Relaxed structures: amorphous SiO2/HfO2 with an oxide layer of 75% Be and 25% Na

Each slab has the added oxide between SiO2 below and HfO2 above. Learned potentials melted, quenched and relaxed it. DFT then relaxed only its middle, for up to 12 steps.

A slab (Be6Hf24Na2O103Si24), relaxed in r2SCAN:
159
Lattice="10.5 0 0 0 10.5 0 0 0 28" pbc="T T F"
O 10.209 9.089 5.483
O 5.078 9.391 5.548
O 7.659 10.104 5.473
O 9.969 1.146 5.57
O 5.818 1.536 5.588
O 4.571 6.675 5.664
O 2.568 8.235 5.683
O 1.618 2.688 5.833
Si 6.171 0 6.049
O 4.926 4.071 6.035
Si 9.177 10.267 6.003
O 2.42 5.132 6.074
Si 4.148 8.184 6.137
O 7.561 3.459 6.223
Si 1.2 8.951 6.197
O 1.77 10.483 6.209
Si 0.911 1.338 6.339
Si 6.017 2.934 6.427
Si 4.015 5.354 6.452
Si 1.333 4.062 6.668
O 10.188 4.301 6.675
Si 8.727 3.839 7.312
O 0.701 8.116 7.501
O 9.097 10.41 7.643
O 6.209 0.022 7.679
O 4.386 8.223 7.76
O 0.667 1.459 7.939
O 5.759 2.565 7.998
O 4.184 5.686 8.061
O 1.819 3.884 8.19
O 8.077 5.046 8.173
O 8.884 2.545 8.285
Si 9.695 1.157 8.529
Si 5.887 1.155 8.789
Si 4.749 7.035 8.82
O 6.361 6.863 9.03
Si 0.97 7.788 9.036
O 0.864 6.188 9.153
Si 1.484 4.734 9.516
Si 7.298 5.645 9.451
O 4.507 0.779 9.63
O 2.341 8.376 9.561
O 7.02 0.983 9.958
O 10.342 8.526 9.966
O 9.724 0.686 10.061
O 6.179 4.746 10.197
O 2.82 5 10.383
O 4.43 7.323 10.363
O 0.436 3.988 10.489
O 8.434 5.997 10.569
Si 3.17 8.132 10.915
Si 10.121 9.838 10.887
Si 3.849 0.624 11.117
Be 7.594 0.576 11.283
O 2.591 1.568 11.277
O 3.464 9.547 11.528
O 5.721 2.983 11.753
Si 5.797 4.564 11.756
O 8.713 9.572 11.758
O 0.808 10.256 11.837
Be 1.258 1.262 11.912
Si 2.904 5.476 11.922
O 2.541 7.106 12.036
Si 0.428 3.848 12.12
Si 8.461 5.723 12.16
O 4.844 0.733 12.398
O 4.428 5.216 12.365
O 0.394 2.342 12.558
O 7.02 5.175 12.644
O 7.324 1.109 12.745
O 1.72 4.719 12.745
O 9.632 4.71 12.655
Si 5.849 1.879 12.901
O 8.797 7.088 12.948
Si 8.795 8.683 13.221
Na 1.993 9.286 13.506
O 10.16 8.963 13.999
O 7.429 9.121 13.96
Be 7.66 0.357 14.154
O 5.575 2.551 14.291
Na 10.434 5.994 14.743
Be 10.395 10.366 14.751
O 8.994 0.563 14.942
O 1.358 0.24 15.125
Be 6.502 9.315 15.23
O 6.462 0.353 15.33
Be 5.553 1.784 15.604
O 4.126 1.787 16.45
O 6.26 8.497 16.472
O 1.346 5.661 16.671
O 9.11 5.717 16.66
O 3.689 9.136 16.662
Hf 2.445 0.351 16.777
Hf 8.103 0.72 16.815
O 1.533 2.341 16.846
O 6.618 2.377 16.774
O 9.18 2.46 16.759
O 6.621 5.626 16.846
O 3.827 5.713 16.755
O 1.169 8.862 16.88
O 8.776 9.178 16.907
Hf 2.642 4.006 17.108
Hf 7.925 4.024 17.25
Hf 2.651 7.414 17.213
Hf 7.862 7.356 17.203
Hf 5.187 9.176 18.204
Hf 5.212 1.986 18.292
Hf 0.077 2.25 18.276
Hf 5.235 5.638 18.282
Hf 0.024 5.717 18.294
Hf 10.357 9.219 18.307
O 9.395 0.57 18.411
O 4.142 3.791 18.399
O 6.638 0.326 18.483
O 4.073 0.349 18.555
O 1.36 0.407 18.6
O 4.132 7.437 18.586
O 9.377 7.392 18.601
O 1.456 4.034 18.74
O 9.401 4.024 18.651
O 6.655 3.943 18.807
O 1.449 7.262 18.813
O 6.649 7.417 18.782
O 0.259 2.155 20.408
O 5.51 2.157 20.412
O 0.264 5.658 20.41
O 5.513 5.656 20.411
O 0.262 9.16 20.411
O 5.513 9.158 20.412
O 2.788 2.157 20.61
O 8.038 2.156 20.607
O 2.791 5.655 20.608
O 8.041 5.656 20.605
O 2.791 9.157 20.608
O 8.039 9.157 20.614
Hf 1.677 0.406 20.893
Hf 6.927 0.406 20.897
Hf 1.677 3.906 20.895
Hf 6.926 3.906 20.894
Hf 1.679 7.406 20.894
Hf 6.928 7.406 20.896
Hf 4.262 2.156 21.999
Hf 9.514 2.155 21.995
Hf 4.265 5.655 21.998
Hf 9.513 5.655 21.996
Hf 4.264 9.156 21.997
Hf 9.517 9.155 21.999
O 0.312 0.407 22.367
O 3.119 0.407 22.421
O 5.561 0.408 22.37
O 8.371 0.408 22.423
O 0.309 3.906 22.365
O 3.118 3.907 22.423
O 5.56 3.905 22.368
O 8.369 3.906 22.418
O 0.311 7.407 22.366
O 3.121 7.407 22.42
O 5.561 7.404 22.368
O 8.37 7.403 22.422

A slab (Be6Hf24Na2O103Si24), relaxed in r2SCAN:
159
Lattice="10.5 0 0 0 10.5 0 0 0 28" pbc="T T F"
O 7.376 3.233 5.09
O 6.539 0.26 5.498
Si 7.037 1.801 5.875
O 9.09 5.178 5.99
O 6.461 5.6 6.044
Si 7.638 4.477 6.131
O 8.537 1.467 6.403
O 4.227 7.091 6.504
O 10.352 9.984 6.46
O 5.668 2.308 6.615
O 6.605 8.215 6.563
O 0.634 2.072 6.683
O 10.481 7.232 6.718
Si 6.073 9.755 6.715
Si 5.798 6.813 6.873
O 4.453 9.65 6.852
Si 9.944 0.983 6.99
O 2.06 8.692 6.985
O 3.15 3.108 7.08
O 0.946 4.693 7.092
Si 10.15 5.696 7.116
Si 0.469 8.68 7.236
Si 3.575 8.362 7.322
Si 1.544 3.213 7.421
O 7.687 3.846 7.629
Si 4.573 2.698 7.741
O 6.627 10.364 8.131
O 5.784 6.479 8.481
O 9.738 0.863 8.59
O 9.519 5.755 8.609
O 4.537 1.378 8.697
O 5.279 3.87 8.656
O 0.088 8.867 8.818
O 3.736 7.984 8.911
O 1.504 2.949 9.009
Si 6.876 3.673 9.014
Si 5.978 0.838 9.262
O 6.977 2.116 9.463
Si 0.003 10.295 9.643
Si 4.629 6.828 9.652
Na 7.095 8.68 9.854
O 1.427 0.541 10.022
O 7.541 4.723 10.053
Si 8.896 5.646 10.085
O 3.886 5.544 10.228
Si 1.76 2.17 10.409
O 8.617 7.214 10.475
O 5.934 0.052 10.63
O 3.103 3.01 10.798
O 5.281 7.67 10.898
O 9.684 9.664 10.935
O 9.965 5.026 11.103
Si 3.396 4.492 11.437
Si 9.461 8.14 11.592
O 0.806 2.26 11.711
O 1.99 5.194 11.89
O 0.339 7.343 11.884
O 3.807 0.759 12.047
Si 5.378 0.579 12.127
Si 0.498 5.726 12.172
O 3.101 8.755 12.194
Si 4.597 8.266 12.293
Be 2.77 10.232 12.414
O 4.495 4.313 12.567
O 6.217 1.78 12.709
O 8.447 8.159 12.816
O 5.61 9.544 12.806
Si 0.757 1.704 13.253
O 1.643 0.262 13.412
O 5.021 7.296 13.488
O 9.763 1.34 13.652
O 0.001 5.358 13.657
Hf 5.775 3.41 13.912
Hf 6.975 8.446 14.098
O 1.413 2.79 14.243
O 6.74 5.05 14.214
O 7.681 10.103 14.694
O 2.56 5.542 14.903
O 4.434 2.61 15.123
Hf 0.862 4.455 15.139
O 0.484 8.364 15.161
O 7.408 2.685 15.259
Hf 4.1 6.642 15.266
Hf 8.771 1.074 15.374
Hf 1.747 9.925 15.352
O 3.382 8.704 15.455
Be 6.695 5.75 15.601
O 6.582 7.348 15.637
O 9.63 3.394 16.087
O 5.208 5.232 16.236
O 0.108 0.402 16.268
O 2.646 1.074 16.467
Si 8.053 3.602 16.536
Si 3.856 2.236 16.567
O 7.854 5.267 16.717
O 0.747 5.64 16.895
Hf 0.395 7.631 16.908
O 7.81 0.519 17.146
Be 3.511 8.535 17.073
O 3.717 6.967 17.272
O 3.372 3.564 17.404
O 1.736 8.99 17.45
O 4.971 1.462 17.497
O 9.148 8.062 17.734
Be 6.618 1.488 17.816
O 7.319 2.93 17.795
O 4.385 9.372 18.017
Hf 1.049 0.854 18.13
Hf 4.403 5.2 18.11
O 0.764 2.755 18.23
Be 4.083 0.368 18.264
Hf 7.876 6.436 18.452
Hf 8.188 9.758 18.611
Hf 0.934 4.599 18.704
O 6.801 8.184 18.72
Be 5.616 9.223 18.905
O 6.169 5.608 19.042
O 6.378 0.184 19.142
O 9.904 0.212 19.113
O 2.787 0.593 19.111
O 2.649 5.574 19.146
O 9.726 5.666 19.106
Na 2.731 8.377 19.473
O 1.059 4.281 20.796
O 4.553 4.282 20.794
O 8.056 4.286 20.79
O 1.054 9.532 20.792
O 4.562 9.533 20.79
O 8.053 9.534 20.793
O 1.055 1.557 20.992
O 4.559 1.557 20.986
O 8.057 1.562 20.977
O 1.059 6.807 20.988
O 4.556 6.809 20.984
O 8.056 6.809 20.985
Hf 2.806 0.444 21.275
Hf 6.309 0.442 21.275
Hf 9.804 0.444 21.276
Hf 2.807 5.692 21.28
Hf 6.305 5.694 21.275
Hf 9.806 5.695 21.275
Hf 1.056 3.03 22.38
Hf 4.558 3.026 22.377
Hf 8.056 3.028 22.372
Hf 1.057 8.278 22.375
Hf 4.558 8.278 22.375
Hf 8.055 8.279 22.376
O 6.305 4.319 22.745
O 9.805 4.322 22.747
O 2.807 9.571 22.744
O 9.801 9.571 22.748
O 2.808 1.879 22.803
O 6.311 1.877 22.8
O 9.801 1.88 22.803
O 2.806 4.32 22.754
O 2.808 7.13 22.803
O 6.305 7.128 22.802
O 9.806 7.13 22.801
O 6.306 9.57 22.751

A slab (Be6Hf24Na2O103Si24), relaxed in r2SCAN:
159
Lattice="10.5 0 0 0 10.5 0 0 0 28" pbc="T T F"
O 6.931 1.698 5.278
O 6.355 4.455 5.508
O 7.755 9.486 5.502
O 8.863 3.273 5.627
O 6.727 7.056 5.777
Si 7.271 3.165 5.922
O 9.401 7.14 5.865
Si 6.895 0.259 6.08
O 0.881 2.665 6.115
O 5.298 10.439 6.082
O 4.234 6.1 6.192
Si 8.002 7.991 6.164
Si 5.842 5.8 6.323
O 1.516 6.285 6.331
O 3.029 1.208 6.7
O 3.01 3.944 6.723
Si 10.006 3.238 6.764
Si 2.876 5.554 6.916
Si 10.464 6.344 6.872
Si 2.219 2.569 7.034
O 10.113 4.796 7.21
Si 4.367 0.51 7.286
O 7.133 3.147 7.535
O 7.339 0.576 7.639
O 8.03 8.326 7.749
O 6.109 5.636 7.91
O 9.803 2.257 8.083
O 5.075 1.674 8.188
O 4.183 9.731 8.248
O 10.271 7.116 8.295
Si 6.678 1.872 8.405
O 2.779 5.827 8.516
O 1.797 2.549 8.614
Si 8.895 7.682 8.954
Si 0.378 2.115 9.305
Si 6.477 6.27 9.344
O 5.689 7.703 9.402
O 8.069 6.437 9.498
Si 4.552 8.863 9.541
O 3.167 8.114 9.915
O 0.641 0.657 9.991
O 6.884 1.701 9.99
Si 2.736 6.547 9.993
O 9.235 8.733 10.101
O 10.271 3.049 10.496
O 5.134 10.003 10.546
O 6.242 5.321 10.638
O 3.845 5.792 10.85
O 1.396 6.402 10.931
Si 6.304 0.536 10.988
O 7.534 10.161 11.469
Si 0.826 0.342 11.59
Si 8.811 9.204 11.589
Si 5.174 5.854 11.752
O 2.042 9.886 12.002
Si 0.014 3.013 12.109
O 9.98 10.163 12.163
O 5.694 1.328 12.253
O 1.05 1.779 12.341
O 5.641 7.214 12.435
O 0.529 4.46 12.522
Si 1.24 5.9 12.485
O 8.524 7.993 12.582
O 5.041 4.654 12.854
O 9.266 2.712 13.116
Na 7.263 4.08 13.102
O 2.667 5.697 13.215
Be 5.153 8.347 13.301
O 0.442 6.886 13.491
O 3.665 8.456 13.506
Si 2.651 9.687 13.513
Si 5.17 0.68 13.635
O 3.575 0.525 13.752
Si 3.778 4.737 13.907
O 5.969 9.747 13.946
O 3.198 3.284 14.225
Hf 9.182 7.378 14.332
O 8.151 5.766 14.485
O 1.576 9.51 14.681
O 5.452 1.76 14.764
Na 2.32 7.256 14.909
Be 7.243 9.949 14.891
Hf 9.223 2.188 15.062
O 4.278 5.482 15.221
O 8.465 9.083 15.173
O 7.528 3.304 15.351
O 7.712 0.843 15.567
O 10.284 0.632 15.748
Be 6.561 2.116 15.792
Hf 3.7 2.365 15.892
Be 1.228 10.357 15.954
Be 9.024 10.242 16.166
O 2.483 0.903 16.416
Hf 8.148 5.025 16.383
O 9.744 3.481 16.526
O 9.207 6.861 16.637
O 5.399 7.766 16.883
O 5.555 2.526 17.002
O 2.667 3.633 16.951
O 2.53 6.704 16.993
O 6.303 5.107 17.082
Hf 4.477 6.054 17.128
O 1.248 9.463 17.473
O 8.897 9.958 17.729
O 6.365 10.279 17.864
Be 7.668 0.41 18.209
Hf 9.244 8.056 18.252
Hf 2.348 0.516 18.408
O 8.094 4.344 18.444
Hf 2.268 7.945 18.415
Hf 6.156 3.588 18.541
Hf 9.699 3.147 18.563
Hf 5.617 8.702 18.581
O 3.656 9.533 18.64
O 4.375 4.567 18.692
O 7.726 1.844 18.907
Hf 2.515 3.8 18.877
O 0.612 4.385 18.875
O 0.734 1.729 18.973
O 3.669 1.961 18.987
O 7.488 7.618 18.988
O 4.098 7.096 19.052
O 0.467 7.337 19.053
O 2.325 0.267 20.646
O 5.828 0.268 20.645
O 9.323 0.262 20.643
O 2.319 5.516 20.644
O 5.826 5.519 20.641
O 9.328 5.511 20.642
O 2.326 2.793 20.834
O 5.825 2.794 20.832
O 9.325 2.788 20.838
O 2.325 8.043 20.835
O 5.825 8.044 20.833
O 9.327 8.039 20.834
Hf 0.576 1.674 21.126
Hf 4.075 1.677 21.127
Hf 7.574 1.674 21.128
Hf 0.575 6.922 21.128
Hf 4.074 6.928 21.124
Hf 7.574 6.926 21.122
Hf 2.325 4.26 22.226
Hf 5.825 4.261 22.223
Hf 9.325 4.259 22.226
Hf 2.325 9.509 22.227
Hf 5.826 9.511 22.226
Hf 9.325 9.508 22.226
O 0.573 0.299 22.598
O 4.075 0.302 22.597
O 7.576 0.301 22.602
O 0.572 5.55 22.602
O 4.073 5.552 22.594
O 7.574 5.553 22.594
O 7.574 8.36 22.649
O 0.576 3.109 22.652
O 4.076 3.111 22.652
O 7.572 3.112 22.652
O 0.576 8.359 22.654
O 4.076 8.36 22.654

A slab (Be6Hf24Na2O103Si24), relaxed in r2SCAN:
159
Lattice="10.5 0 0 0 10.5 0 0 0 28" pbc="T T F"
O 0.493 5.216 5.267
O 2.573 7.153 5.455
O 10.473 7.84 5.71
O 10.097 2.412 5.871
Si 1.056 6.641 5.893
O 5.292 7.533 5.975
O 3.752 9.564 6.007
O 7.954 8.522 6.12
Si 0.107 3.94 6.259
O 7.368 5.939 6.335
Si 3.743 7.962 6.307
O 5.491 1.182 6.474
Si 6.806 7.455 6.591
O 10.063 10.273 6.597
O 2.925 1.389 6.746
Si 9.496 8.738 6.663
Si 4.159 0.345 6.899
O 8.011 1.134 7.007
Si 9.605 1.288 6.979
O 1.523 3.655 6.963
O 6.892 3.44 7.128
O 9.396 4.462 7.197
Si 6.64 1.864 7.405
Si 7.82 4.749 7.36
O 1.114 6.364 7.485
Si 2.595 2.684 7.637
O 3.295 7.754 7.872
O 3.906 3.559 7.956
O 6.683 7.696 8.202
O 9.544 8.254 8.224
O 5.128 5.672 8.424
O 4.412 10.347 8.436
O 10.08 1.79 8.473
Si 2.109 6.927 8.617
O 7.615 5.301 8.879
O 6.284 1.548 8.97
O 2.072 2.208 9.073
Si 4.027 4.717 9.077
Si 6.416 6.373 9.087
O 2.689 5.597 9.339
Si 10.447 8.677 9.547
Si 0.684 1.391 9.568
O 1.344 7.866 9.639
Si 5.375 0.409 9.683
O 0.467 10.239 9.674
O 6.156 9.701 10.363
O 5.966 6.896 10.506
O 4.496 4.28 10.599
O 9.631 8.077 10.819
O 4.663 1.187 10.956
O 0.299 1.999 11.021
Be 5.468 9.072 11.527
O 8.054 6.157 11.906
Si 6.543 6.714 11.972
Si 9.494 6.961 12.025
O 4.045 9.414 12.018
Si 3.901 0.511 12.233
O 2.492 1.303 12.156
Si 4.348 4.639 12.188
O 0.281 6.063 12.286
Si 1.018 1.904 12.468
O 6.488 8.249 12.547
Be 1.359 4.972 12.622
O 2.893 5.165 12.589
O 5.377 5.873 12.687
O 4.969 3.463 13.149
O 1.073 3.407 13.184
O 9.105 8.042 13.239
O 7.733 3.688 13.426
Be 7.679 8.646 13.412
Na 0.728 9.054 13.38
O 0.439 0.815 13.51
O 4.345 0.683 13.831
Si 6.303 3.433 14.11
Be 7.978 4.9 14.307
Na 4.02 6.754 14.54
Be 1.415 0.781 14.691
O 8.989 5.95 14.669
Be 1.41 3.461 14.766
O 7.576 8.58 14.937
O 6.434 4.897 15.038
O 6.272 2.148 15.072
Si 8.879 7.478 15.142
O 2.324 10.069 15.095
Si 3.958 10.357 15.181
O 10.194 8.414 15.419
O 4.827 9.001 15.416
O 1.488 2.075 15.529
O 1.652 4.791 15.476
O 4.34 0.688 16.604
O 7.826 6.996 16.639
Hf 6.423 8.609 16.665
O 7.03 0.003 17.027
O 9.98 0.105 17.05
Hf 6.313 1.917 17.024
O 7.657 3.518 16.956
O 5.188 6.882 17.007
O 5.033 3.644 17.06
Hf 6.426 5.175 17.092
Hf 0.686 8.756 17.138
Hf 0.99 5.307 17.224
O 10.264 6.862 17.222
O 10.482 3.502 17.252
O 2.266 7.461 17.337
Hf 0.856 1.603 17.425
O 1.912 10.245 17.879
O 2.599 5.139 18.391
Hf 3.698 0.237 18.519
O 2.51 2.106 18.462
Hf 3.818 6.965 18.485
Hf 8.603 10.489 18.544
Hf 8.913 3.522 18.574
Hf 3.844 3.583 18.639
Hf 8.831 6.981 18.606
O 7.59 8.646 18.568
O 7.704 1.786 18.69
O 7.699 5.306 18.704
O 4.592 8.881 18.83
O 5.026 1.783 18.991
O 10.186 8.768 18.973
O 10.183 1.759 19.099
O 5.044 5.316 19.062
O 10.228 5.251 19.104
O 3.787 0.05 20.695
O 9.038 0.047 20.691
O 9.039 3.548 20.687
O 3.787 3.553 20.697
O 3.787 7.049 20.698
O 9.036 7.047 20.688
O 1.067 0.046 20.895
O 6.317 0.046 20.881
O 1.069 3.545 20.891
O 6.318 3.546 20.883
O 1.068 7.048 20.893
O 6.314 7.044 20.889
Hf 5.202 1.795 21.173
Hf 10.455 1.796 21.177
Hf 5.2 5.294 21.18
Hf 10.455 5.296 21.173
Hf 5.202 8.796 21.175
Hf 10.454 8.795 21.176
Hf 2.541 0.046 22.283
Hf 7.788 0.044 22.273
Hf 2.54 3.546 22.284
Hf 7.79 3.543 22.272
Hf 2.54 7.046 22.285
Hf 7.791 7.042 22.274
O 3.837 1.799 22.649
O 9.086 1.798 22.647
O 9.086 5.293 22.644
O 9.087 8.792 22.647
O 1.395 1.796 22.709
O 6.644 1.793 22.696
O 1.394 5.297 22.704
O 3.837 5.297 22.659
O 6.645 5.292 22.702
O 1.396 8.797 22.708
O 3.839 8.799 22.654
O 6.646 8.797 22.697

A slab (Be6Hf24Na2O103Si24), relaxed in r2SCAN:
159
Lattice="10.5 0 0 0 10.5 0 0 0 28" pbc="T T F"
O 1.396 0.926 5.421
O 4.021 1.155 5.463
O 2.792 8.955 5.468
O 6.609 2.054 5.617
O 0.823 3.657 5.726
Si 2.76 0.124 5.881
O 9.337 1.757 5.868
O 4.261 6.503 5.918
O 4.731 3.863 5.991
Si 0.438 2.083 6.111
Si 5.057 2.26 6.149
O 1.676 6.366 6.315
Si 2.963 7.455 6.299
O 9.622 5.495 6.528
Si 7.914 2.068 6.622
Si 0.707 5.04 6.665
Si 5.08 5.308 6.716
O 6.716 5.609 6.729
O 8.079 3.522 7.326
Si 8.201 5.135 7.298
O 2.84 0.066 7.5
O 0.707 1.94 7.693
O 7.493 1.018 7.812
O 5.08 1.998 7.762
O 3.342 8.028 7.776
O 5.368 9.921 8.075
O 1.086 4.467 8.177
O 4.499 5.243 8.245
Si 3.788 9.513 8.269
Si 6.01 0.874 8.491
O 8.447 5.785 8.755
Si 0.792 3.009 8.896
O 9.768 8.045 9.498
O 1.049 9.91 9.472
O 9.057 0.216 9.737
O 9.983 2.807 9.791
Si 4.564 5.222 9.83
O 2.017 2.689 9.918
O 3.563 9.647 9.929
O 7.588 2.716 10.046
Si 8.983 6.71 9.988
O 5.73 1.116 10.075
Si 10.163 9.511 10.114
Si 8.884 1.743 10.26
O 5.276 3.854 10.293
O 5.493 6.465 10.252
Be 2.167 10.328 10.335
O 3.128 5.428 10.532
Si 6.115 2.581 10.678
O 7.823 7.434 10.877
O 9.766 5.706 10.959
Be 4.188 8.728 11.147
Si 6.327 7.223 11.402
Si 2.107 2.39 11.543
O 1.776 0.729 11.625
O 5.668 8.671 11.628
O 3.201 7.792 11.829
O 10.237 9.53 11.757
O 8.791 1.484 11.867
O 3.636 2.532 11.999
Si 2.925 6.217 11.953
O 6.287 2.441 12.344
O 1.007 3.242 12.363
Be 0.607 0.07 12.493
Na 8.032 9.725 12.473
O 1.509 5.982 12.633
Hf 10.29 4.912 12.653
O 6.464 6.249 12.718
Be 4.68 2.242 13
Si 7.939 2.355 12.955
O 3.978 5.479 12.998
O 8.603 3.768 13.152
Si 5.329 5.789 13.791
O 0.522 0.355 14.022
O 7.831 1.284 14.124
O 9.858 6.141 14.163
O 4.392 1.599 14.336
Na 1.619 7.403 14.342
O 5.729 4.5 14.721
O 5.144 7.07 14.768
Be 9.474 7.14 15.149
O 5.711 9.946 15.346
Si 1.218 0.432 15.422
O 8.335 8.268 15.354
O 2.407 9.767 15.509
Si 5.068 0.908 15.564
Be 7.577 1.192 15.55
Hf 6.325 8.136 15.865
O 1.475 1.903 16.198
O 6.277 1.889 16.166
O 0.011 7.487 16.38
O 3.029 5.626 16.504
O 8.178 3.627 16.633
Hf 6.2 4.133 16.584
O 6.999 6.077 16.619
O 8.191 0.375 16.666
O 0.342 10.339 16.75
O 4.088 0.725 16.906
Hf 2.287 3.799 16.998
O 0.306 4.595 17
Hf 9.195 9.092 17.11
O 4.27 3.473 17.153
O 4.631 8.062 17.321
Hf 3.114 9.362 17.287
Si 9.415 3.947 17.577
O 7.237 8.499 17.742
Hf 0.55 6.545 18.101
Hf 3.829 6.361 18.156
O 2.189 7.738 18.187
Hf 0.695 1.178 18.327
Hf 7.538 1.283 18.358
O 9.64 2.543 18.354
Hf 7.548 6.687 18.428
Hf 4.433 1.911 18.536
O 2.307 2.514 18.573
O 6.245 2.845 18.56
O 9.444 7.667 18.625
O 9.105 5.148 18.688
O 5.711 5.551 18.713
O 5.835 0.295 18.832
O 2.212 5.165 18.804
O 2.297 10.41 18.803
O 9.34 10.494 18.855
O 0.552 1.178 20.464
O 4.061 1.178 20.466
O 7.551 1.179 20.467
O 0.556 6.429 20.464
O 4.059 6.427 20.465
O 7.553 6.429 20.465
O 0.556 3.898 20.653
O 4.058 3.897 20.655
O 7.56 3.898 20.657
O 0.552 9.149 20.667
O 4.055 9.148 20.664
O 7.55 9.147 20.666
Hf 2.307 5.012 20.942
Hf 5.808 5.015 20.942
Hf 9.307 5.013 20.943
Hf 2.303 10.26 20.948
Hf 5.803 10.265 20.953
Hf 9.3 10.261 20.95
Hf 0.554 2.425 22.047
Hf 4.056 2.426 22.049
Hf 7.556 2.427 22.051
Hf 0.552 7.672 22.053
Hf 4.054 7.673 22.053
Hf 7.55 7.672 22.054
O 2.304 1.126 22.42
O 5.804 1.13 22.43
O 9.301 1.127 22.423
O 2.303 6.373 22.42
O 5.805 6.375 22.424
O 9.304 6.375 22.422
O 2.305 3.568 22.467
O 5.806 3.573 22.468
O 9.308 3.571 22.473
O 2.303 8.816 22.476
O 5.801 8.819 22.482
O 9.3 8.817 22.478

A slab (Be6Hf24Na2O103Si24), relaxed in r2SCAN:
159
Lattice="10.5 0 0 0 10.5 0 0 0 28" pbc="T T F"
O 1.267 0.123 5.356
O 2.345 2.781 5.528
O 0.49 7.967 5.46
O 6.557 0.323 5.55
O 9.202 10.196 5.597
O 3.813 0.568 5.668
O 9.549 5.747 5.849
Si 0.176 9.542 5.928
Si 2.338 1.19 5.985
O 1.743 5.409 6.013
O 5.148 8.707 5.957
O 7.135 4.186 6.174
O 4.388 4.452 6.241
Si 0.481 6.482 6.246
Si 5.132 10.328 6.213
O 7.004 6.656 6.27
Si 2.765 4.144 6.383
Si 8.097 5.47 6.55
Si 7.849 10.387 6.481
Si 6.256 7.944 6.888
Si 5.749 4.013 7.064
O 7.51 8.94 7.152
O 0.181 9.492 7.542
O 1.971 1.234 7.569
O 5.652 2.505 7.618
O 7.8 0.941 7.743
O 5.297 0.058 7.839
O 0.517 6.892 7.82
O 2.685 3.723 7.953
O 8.501 5.274 8.125
O 5.387 7.601 8.219
Si 6.307 1.23 8.39
O 5.978 4.854 8.455
Si 0.326 8.301 8.611
Si 2.272 2.344 8.699
Si 7.314 5.276 9.258
O 1.02 3.001 9.564
O 1.703 8.247 9.625
O 9.562 8.224 9.645
O 3.228 1.704 9.834
Si 5.406 7.366 9.77
O 6.396 1.351 9.977
O 3.99 6.64 10.014
O 6.842 6.63 10.018
O 1.573 5.729 10.241
O 7.744 4.308 10.446
Si 2.5 7.019 10.5
O 5.45 8.777 10.551
Si 1.31 4.181 10.674
Na 2.018 9.872 11.201
Si 9.269 8.132 11.263
Si 3.202 2.209 11.436
O 2.673 3.742 11.437
Si 6.14 1.482 11.579
O 0.018 4.245 11.606
O 7.775 8.521 11.736
O 4.737 2.167 11.888
O 9.6 6.678 11.879
O 10.315 9.246 11.863
Si 7.14 4.279 11.962
O 2.74 7.509 12.049
Si 6.235 8.971 11.963
O 7.2 2.602 12.155
O 6.258 0.049 12.28
O 2.272 1.285 12.309
O 5.9 5.044 12.452
Si 9.905 5.296 12.671
O 9.072 0.832 12.972
O 8.451 4.524 12.997
O 5.346 8.072 13.012
O 3.338 9.696 13.225
Si 3.679 8.166 13.3
Si 9.952 10.043 13.252
Be 2.456 0.371 13.597
Hf 8.47 2.475 13.932
O 0.121 2.765 14.001
O 0.25 5.408 14.017
O 0.832 10.465 14.029
O 9.21 8.967 14.211
Na 5.512 5.975 14.458
O 6.856 1.734 14.6
Be 0.608 4.106 14.725
O 3.459 7.468 14.751
O 2.76 1.083 15.055
Hf 0.857 1.624 15.339
O 8.836 3.644 15.655
O 9.5 0.773 15.946
Be 6.561 1.152 15.9
O 1.537 3.477 15.882
Hf 9.42 9.13 16.14
O 5.759 10.346 16.276
Hf 3.916 0.489 16.645
O 0.533 8.116 16.737
O 4.221 5.687 16.819
Hf 3.028 7.384 16.806
O 7.738 8.502 16.861
O 4.127 2.459 16.985
O 7.05 5.771 16.992
O 1.683 5.858 16.951
O 2.703 9.46 16.977
O 7.083 2.029 17.118
Be 0.379 6.611 17.205
Hf 2.903 4.16 17.296
Hf 8.588 4.402 17.386
O 9.427 6.238 17.547
Be 7.953 7.045 17.573
Hf 8.838 1.246 17.87
O 4.794 7.828 17.947
O 9.809 9.99 18.059
O 9.982 2.791 18.177
Hf 6.169 9.291 18.291
Hf 5.627 5.905 18.398
Hf 1.204 9.383 18.447
O 4.805 0.45 18.544
Hf 5.595 2.421 18.539
O 1.684 0.836 18.739
O 4.614 4.161 18.753
O 2.136 7.666 18.843
O 1.925 3.647 18.884
O 7.239 3.913 18.876
O 7.155 7.441 18.936
O 7.409 0.359 18.966
Be 0.965 2.389 18.986
O 6.011 5.755 20.541
O 6.014 9.251 20.55
O 0.768 2.256 20.551
O 6.014 2.261 20.556
O 0.759 5.76 20.555
O 0.761 9.25 20.557
O 3.292 2.254 20.75
O 8.54 2.258 20.745
O 3.285 5.755 20.743
O 3.289 9.253 20.744
O 8.538 5.758 20.754
O 8.54 9.259 20.757
Hf 2.176 0.504 21.036
Hf 7.427 0.508 21.04
Hf 2.175 4.005 21.034
Hf 7.424 4.008 21.035
Hf 2.171 7.505 21.038
Hf 7.426 7.507 21.035
Hf 4.76 2.255 22.139
Hf 10.011 2.257 22.134
Hf 4.762 5.754 22.126
Hf 10.009 5.756 22.142
Hf 4.76 9.252 22.132
Hf 10.012 9.256 22.144
O 0.805 0.507 22.507
O 6.053 0.504 22.508
O 0.804 4.008 22.507
O 6.054 4.011 22.507
O 0.803 7.507 22.516
O 6.053 7.501 22.503
O 3.614 0.503 22.563
O 8.865 0.513 22.568
O 3.613 4.006 22.56
O 8.863 4.005 22.564
O 3.613 7.505 22.559
O 8.862 7.508 22.569
